Relaxed crystal structures

Cd8TeSe7 (F-43m), relaxed in HSE06:
{"group": "F-43m", "cell": {"a": 12.388}, "sites": [["Cd", "16e", 0.1296, 0.1296, 0.1296], ["Cd", "16e", 0.6247, 0.6247, 0.6247], ["Te", "4a", 0, 0, 0], ["Se", "4b", 0.5, 0.5, 0.5], ["Se", "24g", 0.5008, 0.25, 0.25]]}

Zn8TeS7 (F-43m), relaxed in HSE06:
{"group": "F-43m", "cell": {"a": 11.038}, "sites": [["Zn", "16e", 0.1332, 0.1332, 0.1332], ["Zn", "16e", 0.6244, 0.6244, 0.6244], ["Te", "4a", 0, 0, 0], ["S", "4b", 0.5, 0.5, 0.5], ["S", "24g", 0.5007, 0.25, 0.25]]}

Cd8TeS7 (F-43m), relaxed in HSE06:
{"group": "F-43m", "cell": {"a": 11.938}, "sites": [["Cd", "16e", 0.1327, 0.1327, 0.1327], ["Cd", "16e", 0.6245, 0.6245, 0.6245], ["Te", "4a", 0, 0, 0], ["S", "4b", 0.5, 0.5, 0.5], ["S", "24g", 0.5013, 0.25, 0.25]]}

CdS (F-43m), relaxed in HSE06:
{"group": "F-43m", "cell": {"a": 5.886}, "sites": [["Cd", "4a", 0, 0, 0], ["S", "4c", 0.25, 0.25, 0.25]]}
